Relaxed crystal structures

PrP (Fm-3m), relaxed in PBE:
{"group": "Fm-3m", "cell": {"a": 5.949}, "sites": [["Pr", "4a", 0, 0, 0], ["P", "4b", 0.5, 0.5, 0.5]]}

LaCl (Fm-3m), relaxed in PBE:
{"group": "Fm-3m", "cell": {"a": 5.855}, "sites": [["La", "4a", 0, 0, 0], ["Cl", "4b", 0.5, 0.5, 0.5]]}
